Relaxed structures from a DFT study of Al on Si's site at the 30° Shockley partial in Si (Fd-3m)

They can include metastable forms and reference structures, such as a clean host or a free molecule. Learned potentials proposed many of the starting structures, and made any amorphous part.

The defect in the dipole's cell (AlSi575, charge +1), relaxed in r2SCAN:
576
Lattice="20.5541 -18.8822 0.9265 19.5229 18.8822 -0.7957 0 0 15.3992" pbc="T T T"
Si 11.991 9.029 -0.319
Si 27.567 9.827 -0.266
Si 16.499 5.888 -0.151
Si 25.386 6.669 -0.174
Si 25.363 9.019 -0.185
Si 14.232 9.806 -0.203
Si 14.257 12.173 -0.182
Si 16.551 3.531 -0.083
Si 23.232 3.527 -0.068
Si 23.175 5.882 -0.123
Si 18.725 6.666 -0.123
Si 18.706 9.025 -0.141
Si 20.93 9.805 -0.137
Si 20.938 12.164 -0.11
Si 16.498 12.951 -0.12
Si 23.157 12.95 -0.137
Si 23.193 15.308 -0.07
Si 21.022 2.741 -0.043
Si 16.56 15.313 -0.045
Si 18.801 16.106 -0.022
Si 12.378 -0.409 0.141
Si 18.916 -0.396 0.085
Si 14.551 0.39 0.07
Si 21.124 0.385 0.065
Si 12.422 -2.777 0.267
Si 25.756 -2.751 0.258
Si 28.085 -6.666 0.406
Si 10.287 -6.033 0.435
Si 10.282 -3.725 0.435
Si 30.317 -3.456 0.446
Si 30.321 -5.843 0.509
Si 8.046 -6.723 0.552
Si 5.876 -2.769 0.665
Si 32.589 -2.72 0.822
Si 5.954 -0.389 0.841
Si 3.789 0.413 0.934
Si 39.562 -0.409 1.064
Si 37.372 0.398 1.121
Si 4.064 2.766 1.162
Si 6.331 3.532 1.241
Si 32.815 -0.377 1.266
Si 6.377 5.896 1.32
Si 33.114 3.603 1.432
Si 33.133 5.944 1.482
Si 8.626 6.647 1.52
Si 28.695 6.736 1.622
Si 28.683 9.07 1.639
Si 10.875 9.837 1.581
Si 9.186 -0.622 1.713
Si 10.949 2.695 1.68
Si 30.901 2.878 1.654
Si 13.135 5.88 1.681
Si 26.504 5.897 1.744
Si 15.356 9.028 1.735
Si 24.253 9.8 1.748
Si 13.173 3.517 1.763
Si 26.551 3.542 1.795
Si 19.843 5.882 1.811
Si 15.367 6.665 1.759
Si 22.061 6.663 1.801
Si 22.037 9.018 1.785
Si 17.588 9.807 1.78
Si 17.606 12.168 1.808
Si 24.252 12.15 1.771
Si 19.834 12.952 1.823
Si 17.68 2.745 1.865
Si 24.351 2.744 1.861
Si 19.899 3.525 1.871
Si 19.889 15.311 1.897
Si 22.113 16.108 1.877
Si 15.596 -0.398 2.044
Si 22.263 -0.401 1.99
Si 28.822 -0.382 1.955
Si 11.246 0.37 2.038
Si 17.802 0.391 2.006
Si 24.464 0.388 1.957
Si 17.965 -16.116 2.098
Si 20.188 -15.318 2.076
Si 20.178 -3.535 2.118
Si 15.726 -2.753 2.131
Si 22.396 -2.755 2.124
Si 20.242 -12.96 2.155
Si 15.821 -12.159 2.207
Si 22.47 -12.178 2.17
Si 15.822 -9.808 2.233
Si 22.488 -9.818 2.201
Si 18.038 -9.027 2.196
Si 24.72 -9.041 2.247
Si 18.016 -6.672 2.184
Si 24.709 -6.679 2.226
Si 13.57 -5.903 2.245
Si 20.233 -5.891 2.175
Si 13.526 -3.55 2.194
Si 26.901 -3.529 2.224
Si 26.941 -5.892 2.305
Si 9.169 -2.881 2.326
Si 29.126 -2.708 2.307
Si 30.885 0.615 2.259
Si 29.2 -9.854 2.404
Si 11.388 -9.063 2.351
Si 11.374 -6.724 2.372
Si 31.448 -6.664 2.464
Si 6.94 -5.952 2.495
Si 6.959 -3.614 2.541
Si 33.697 -5.908 2.658
Si 33.74 -3.542 2.731
Si 7.257 0.369 2.692
Si 36.009 -2.776 2.809
Si 2.724 -0.406 2.852
Si 0.535 0.401 2.906
Si 36.289 -0.421 3.029
Si 34.119 0.38 3.119
Si 7.477 2.708 3.149
Si 34.197 2.76 3.31
Si 32.028 6.714 3.427
Si 9.747 3.434 3.537
Si 9.753 5.825 3.478
Si 29.787 6.027 3.549
Si 11.992 9.028 3.533
Si 29.796 3.717 3.551
Si 11.988 6.648 3.579
Si 14.23 9.811 3.648
Si 27.577 9.823 3.588
Si 14.317 2.738 3.73
Si 27.656 2.767 3.723
Si 16.494 5.883 3.7
Si 23.181 5.884 3.726
Si 18.721 6.664 3.728
Si 25.393 6.675 3.675
Si 18.705 9.023 3.709
Si 25.366 9.027 3.665
Si 20.93 9.807 3.712
Si 14.251 12.18 3.67
Si 20.944 12.166 3.738
Si 16.492 12.952 3.734
Si 23.166 12.952 3.711
Si 21.027 2.743 3.806
Si 16.545 3.525 3.77
Si 23.236 3.528 3.782
Si 16.547 15.313 3.812
Si 23.216 15.311 3.776
Si 18.786 16.106 3.831
Si 18.95 -0.395 3.925
Si 25.526 -0.4 3.922
Si 21.152 0.388 3.907
Si 27.702 0.398 3.856
Si 21.277 -16.114 3.997
Si 16.88 -15.316 4.043
Si 23.517 -15.319 4.019
Si 19.057 -2.75 4.032
Si 12.226 -0.426 4.048
Si 14.439 0.387 3.952
Si 16.917 -12.958 4.115
Si 23.578 -12.96 4.098
Si 19.136 -12.172 4.087
Si 19.147 -9.814 4.118
Si 21.37 -9.033 4.122
Si 21.352 -6.676 4.108
Si 16.903 -5.892 4.11
Si 23.578 -5.898 4.136
Si 16.848 -3.538 4.056
Si 23.526 -3.541 4.071
Si 12.415 -2.772 4.125
Si 25.747 -2.748 4.113
Si 25.819 -12.186 4.162
Si 12.508 -9.835 4.247
Si 25.845 -9.819 4.185
Si 14.713 -9.029 4.168
Si 14.692 -6.679 4.159
Si 28.085 -9.04 4.302
Si 28.093 -6.661 4.255
Si 10.244 -5.912 4.293
Si 10.223 -3.551 4.298
Si 30.343 -3.455 4.292
Si 8.041 -6.715 4.407
Si 30.332 -5.843 4.352
Si 5.918 -2.788 4.507
Si 6.136 -0.427 4.63
Si 32.629 -2.738 4.655
Si 3.929 0.395 4.739
Si 30.935 0.611 4.723
Si 39.5 -0.408 4.945
Si 32.991 -0.407 5.019
Si 37.307 0.396 5.01
Si 4.084 2.758 5.002
Si 6.346 3.522 5.074
Si 6.386 5.89 5.161
Si 33.134 3.608 5.257
Si 33.14 5.947 5.33
Si 30.932 2.864 5.382
Si 8.632 6.646 5.365
Si 10.875 9.841 5.43
Si 10.921 2.682 5.546
Si 13.126 5.869 5.535
Si 28.696 6.729 5.509
Si 28.685 9.064 5.504
Si 13.158 3.502 5.618
Si 26.547 3.545 5.648
Si 26.501 5.899 5.598
Si 15.361 6.658 5.609
Si 22.062 6.664 5.649
Si 15.355 9.022 5.582
Si 22.036 9.018 5.635
Si 17.587 9.803 5.63
Si 24.252 9.798 5.6
Si 24.248 12.148 5.627
Si 28.99 -0.358 5.709
Si 17.685 2.746 5.712
Si 24.347 2.745 5.716
Si 19.902 3.527 5.72
Si 19.845 5.883 5.66
Si 17.609 12.165 5.655
Si 19.838 12.951 5.669
Si 19.894 15.31 5.739
Si 22.121 16.109 5.716
Si 17.827 0.393 5.831
Si 24.44 0.389 5.839
Si 20.18 -15.318 5.933
Si 15.63 -0.398 5.851
Si 22.245 -0.402 5.859
Si 17.955 -16.117 5.957
Si 20.237 -12.959 6.007
Si 22.467 -12.173 6.022
Si 18.039 -9.026 6.048
Si 18.015 -6.672 6.038
Si 20.232 -5.891 6.027
Si 13.532 -3.554 6.043
Si 20.176 -3.536 5.97
Si 15.731 -2.753 5.973
Si 22.393 -2.755 5.977
Si 11.09 0.351 5.988
Si 15.826 -12.156 6.053
Si 15.824 -9.806 6.084
Si 22.489 -9.812 6.051
Si 24.723 -9.033 6.098
Si 24.718 -6.669 6.075
Si 13.575 -5.907 6.088
Si 26.921 -3.511 6.07
Si 29.159 -2.692 6.143
Si 11.388 -9.067 6.176
Si 11.378 -6.73 6.173
Si 26.952 -5.879 6.151
Si 29.202 -9.853 6.252
Si 31.445 -6.659 6.318
Si 9.143 -2.87 6.304
Si 6.932 -5.951 6.353
Si 6.941 -3.615 6.422
Si 33.692 -5.904 6.515
Si 33.732 -3.536 6.599
Si 2.784 -0.404 6.647
Si 7.091 0.398 6.646
Si 35.994 -2.768 6.669
Si 0.59 0.4 6.713
Si 36.173 -0.404 6.919
Si 9.141 -0.618 6.959
Si 33.969 0.411 7.023
Si 7.448 2.726 7.02
Si 34.16 2.776 7.17
Si 9.745 5.83 7.332
Si 32.03 6.714 7.277
Si 9.732 3.443 7.393
Si 29.855 3.557 7.384
Si 29.826 5.913 7.387
Si 11.983 6.649 7.43
Si 11.991 9.029 7.382
Si 27.566 9.83 7.434
Si 16.499 5.889 7.549
Si 25.387 6.668 7.529
Si 25.363 9.019 7.515
Si 14.232 9.805 7.495
Si 14.257 12.172 7.515
Si 27.844 0.413 7.647
Si 14.33 2.738 7.577
Si 27.667 2.761 7.564
Si 16.551 3.532 7.618
Si 23.233 3.529 7.635
Si 23.175 5.883 7.577
Si 18.725 6.667 7.578
Si 18.705 9.025 7.56
Si 20.929 9.806 7.564
Si 20.937 12.165 7.591
Si 16.497 12.951 7.579
Si 23.156 12.951 7.563
Si 23.192 15.308 7.63
Si 25.632 -0.395 7.734
Si 21.023 2.741 7.658
Si 16.557 15.312 7.656
Si 18.799 16.107 7.675
Si 21.289 -16.114 7.84
Si 12.377 -0.409 7.842
Si 18.916 -0.396 7.786
Si 14.55 0.391 7.771
Si 21.123 0.386 7.767
Si 16.859 -15.32 7.898
Si 23.527 -15.322 7.859
Si 23.583 -12.962 7.941
Si 19.131 -12.174 7.939
Si 16.841 -3.535 7.908
Si 23.536 -3.535 7.917
Si 19.05 -2.751 7.883
Si 16.91 -12.96 7.967
Si 25.825 -12.192 8.006
Si 19.148 -9.815 7.969
Si 25.847 -9.823 8.032
Si 14.708 -9.033 8.018
Si 21.372 -9.032 7.972
Si 14.682 -6.682 8.011
Si 21.358 -6.673 7.956
Si 16.894 -5.891 7.961
Si 23.584 -5.893 7.984
Si 12.422 -2.776 7.967
Si 25.762 -2.745 7.958
Si 12.494 -9.821 8.098
Si 28.09 -6.66 8.106
Si 10.287 -6.033 8.135
Si 10.282 -3.724 8.135
Si 28.085 -9.041 8.15
Si 30.325 -5.836 8.205
Si 30.331 -3.446 8.151
Si 8.045 -6.721 8.252
Si 5.874 -2.768 8.366
Si 32.605 -2.722 8.521
Si 5.952 -0.388 8.542
Si 3.787 0.413 8.635
Si 39.563 -0.408 8.756
Si 37.374 0.397 8.809
Si 32.843 -0.381 8.942
Si 4.063 2.766 8.862
Si 6.331 3.532 8.94
Si 6.377 5.896 9.019
Si 33.111 3.598 9.134
Si 33.134 5.939 9.184
Si 8.626 6.648 9.219
Si 30.904 2.859 9.343
Si 28.702 6.724 9.311
Si 28.686 9.061 9.33
Si 10.874 9.841 9.28
Si 9.185 -0.622 9.414
Si 10.949 2.696 9.38
Si 13.135 5.881 9.381
Si 26.511 5.89 9.442
Si 15.355 9.03 9.435
Si 24.254 9.799 9.449
Si 13.173 3.517 9.463
Si 26.565 3.534 9.503
Si 19.843 5.882 9.511
Si 15.366 6.667 9.459
Si 22.062 6.663 9.502
Si 22.038 9.017 9.486
Si 17.587 9.809 9.481
Si 24.252 12.15 9.471
Si 17.603 12.17 9.509
Si 19.832 12.954 9.523
Si 28.853 -0.372 9.641
Si 24.486 0.387 9.649
Si 17.681 2.745 9.565
Si 24.36 2.742 9.559
Si 19.9 3.525 9.571
Si 19.884 15.313 9.597
Si 22.109 16.108 9.577
Si 15.596 -0.398 9.744
Si 22.278 -0.4 9.683
Si 11.244 0.37 9.739
Si 17.803 0.391 9.707
Si 17.962 -16.116 9.798
Si 20.186 -15.319 9.776
Si 20.181 -3.534 9.816
Si 15.726 -2.753 9.831
Si 22.4 -2.754 9.822
Si 20.242 -12.961 9.854
Si 15.821 -12.16 9.906
Si 22.47 -12.178 9.869
Si 15.823 -9.809 9.933
Si 22.489 -9.817 9.9
Si 18.039 -9.026 9.895
Si 24.721 -9.039 9.946
Si 18.017 -6.671 9.883
Si 24.712 -6.676 9.925
Si 13.571 -5.904 9.944
Si 20.235 -5.89 9.873
Si 13.526 -3.55 9.894
Si 26.909 -3.524 9.923
Si 30.928 0.6 9.901
Si 26.943 -5.888 10.003
Si 9.168 -2.881 10.026
Si 29.132 -2.698 10.006
Si 29.2 -9.852 10.103
Si 11.388 -9.064 10.05
Si 11.375 -6.726 10.071
Si 31.446 -6.659 10.166
Si 6.94 -5.953 10.196
Si 6.959 -3.614 10.242
Si 33.698 -5.913 10.355
Si 33.745 -3.551 10.432
Si 7.255 0.37 10.393
Si 36.008 -2.77 10.51
Si 2.718 -0.405 10.553
Si 0.526 0.4 10.606
Si 36.302 -0.416 10.719
Si 34.129 0.368 10.815
Si 7.476 2.709 10.849
Si 34.185 2.751 11.019
Si 32.028 6.712 11.128
Si 9.747 3.435 11.236
Si 9.752 5.826 11.178
Si 29.787 6.016 11.24
Si 11.99 9.03 11.232
Si 29.815 3.707 11.257
Si 11.987 6.649 11.279
Si 14.229 9.813 11.349
Si 27.582 9.814 11.284
Si 14.317 2.738 11.429
Si 27.675 2.753 11.429
Si 16.494 5.884 11.4
Si 23.185 5.881 11.424
Si 18.721 6.664 11.427
Si 25.398 6.671 11.374
Si 18.705 9.024 11.408
Si 25.369 9.023 11.363
Si 20.929 9.807 11.412
Si 14.248 12.183 11.373
Si 20.943 12.167 11.438
Si 16.489 12.955 11.435
Si 23.165 12.952 11.411
Si 21.031 2.742 11.504
Si 16.544 3.525 11.469
Si 23.242 3.525 11.48
Si 16.543 15.318 11.515
Si 23.214 15.311 11.475
Si 18.782 16.107 11.533
Si 18.957 -0.394 11.623
Si 25.548 -0.398 11.616
Si 21.163 0.387 11.603
Si 27.737 0.381 11.572
Si 21.274 -16.114 11.696
Si 16.868 -15.32 11.743
Si 23.515 -15.321 11.719
Si 19.059 -2.75 11.73
Si 12.225 -0.426 11.748
Si 14.439 0.387 11.651
Si 16.917 -12.96 11.815
Si 23.576 -12.961 11.797
Si 19.135 -12.174 11.786
Si 19.147 -9.814 11.817
Si 21.37 -9.034 11.821
Si 21.352 -6.675 11.806
Si 16.904 -5.891 11.808
Si 23.579 -5.899 11.834
Si 16.849 -3.537 11.755
Si 23.529 -3.54 11.768
Si 12.415 -2.772 11.824
Si 25.752 -2.749 11.812
Si 25.818 -12.187 11.861
Si 12.509 -9.837 11.946
Si 25.844 -9.82 11.885
Si 14.714 -9.029 11.867
Si 14.693 -6.678 11.858
Si 28.084 -9.04 12.001
Si 28.091 -6.661 11.955
Si 10.244 -5.913 11.992
Si 10.223 -3.552 11.998
Si 30.34 -3.443 11.998
Si 8.043 -6.722 12.104
Si 30.328 -5.833 12.052
Si 5.916 -2.788 12.207
Si 6.133 -0.427 12.33
Si 32.64 -2.749 12.354
Si 3.925 0.394 12.439
Al 30.938 0.585 12.442
Si 39.491 -0.406 12.649
Si 33.072 -0.458 12.719
Si 37.294 0.394 12.717
Si 4.083 2.758 12.701
Si 6.345 3.522 12.774
Si 6.385 5.889 12.861
Si 33.122 3.626 12.959
Si 33.152 5.957 13.03
Si 30.926 2.899 13.122
Si 8.63 6.647 13.064
Si 10.873 9.842 13.13
Si 10.921 2.682 13.245
Si 13.126 5.87 13.234
Si 28.702 6.72 13.206
Si 28.687 9.057 13.203
Si 13.158 3.502 13.317
Si 26.553 3.541 13.344
Si 26.504 5.895 13.297
Si 15.36 6.659 13.309
Si 22.064 6.662 13.347
Si 15.354 9.024 13.283
Si 22.037 9.016 13.333
Si 17.587 9.804 13.329
Si 24.253 9.797 13.297
Si 24.248 12.147 13.325
Si 17.685 2.746 13.411
Si 24.352 2.743 13.415
Si 19.903 3.526 13.417
Si 19.846 5.882 13.358
Si 17.608 12.166 13.354
Si 19.837 12.952 13.369
Si 19.893 15.312 13.439
Si 22.12 16.109 13.416
Si 15.632 -0.399 13.549
Si 28.956 -0.395 13.479
Si 17.829 0.392 13.528
Si 24.453 0.387 13.535
Si 20.175 -15.32 13.632
Si 22.253 -0.401 13.557
Si 17.949 -16.118 13.656
Si 20.234 -12.962 13.707
Si 22.463 -12.178 13.722
Si 18.044 -9.021 13.747
Si 18.017 -6.667 13.737
Si 20.235 -5.889 13.726
Si 13.533 -3.554 13.742
Si 20.178 -3.533 13.669
Si 15.731 -2.753 13.672
Si 22.396 -2.755 13.675
Si 11.09 0.351 13.687
Si 15.833 -12.145 13.752
Si 15.829 -9.798 13.784
Si 22.484 -9.818 13.75
Si 24.716 -9.043 13.798
Si 24.707 -6.683 13.775
Si 13.576 -5.908 13.787
Si 26.904 -3.54 13.771
Si 11.389 -9.068 13.875
Si 11.378 -6.731 13.872
Si 26.937 -5.9 13.852
Si 29.124 -2.718 13.85
Si 29.201 -9.853 13.952
Si 31.441 -6.657 14.017
Si 9.143 -2.871 14.003
Si 6.934 -5.955 14.05
Si 6.941 -3.618 14.12
Si 33.688 -5.904 14.221
Si 33.729 -3.535 14.303
Si 2.78 -0.404 14.349
Si 7.092 0.398 14.344
Si 35.989 -2.764 14.374
Si 0.585 0.4 14.416
Si 36.166 -0.402 14.638
Si 9.142 -0.619 14.657
Si 33.956 0.409 14.732
Si 7.448 2.726 14.719
Si 34.154 2.776 14.863
Si 9.745 5.831 15.031
Si 32.03 6.717 14.974
Si 9.732 3.443 15.093
Si 29.844 3.581 15.096
Si 29.82 5.928 15.106
Si 11.983 6.649 15.129
Si 14.33 2.738 15.275
Si 27.663 2.76 15.268
Si 27.813 0.407 15.361
Si 21.287 -16.114 15.539
Si 25.611 -0.398 15.455
Si 16.854 -15.321 15.597
Si 23.526 -15.323 15.558
Si 23.581 -12.963 15.641
Si 19.131 -12.175 15.639
Si 16.841 -3.535 15.607
Si 23.531 -3.538 15.619
Si 19.051 -2.751 15.582
Si 16.909 -12.96 15.667
Si 25.824 -12.194 15.706
Si 19.146 -9.816 15.669
Si 25.844 -9.826 15.732
Si 14.708 -9.031 15.718
Si 21.37 -9.034 15.673
Si 14.682 -6.68 15.711
Si 21.355 -6.675 15.657
Si 16.895 -5.89 15.66
Si 23.581 -5.897 15.684
Si 12.494 -9.819 15.798
Si 28.083 -9.045 15.851
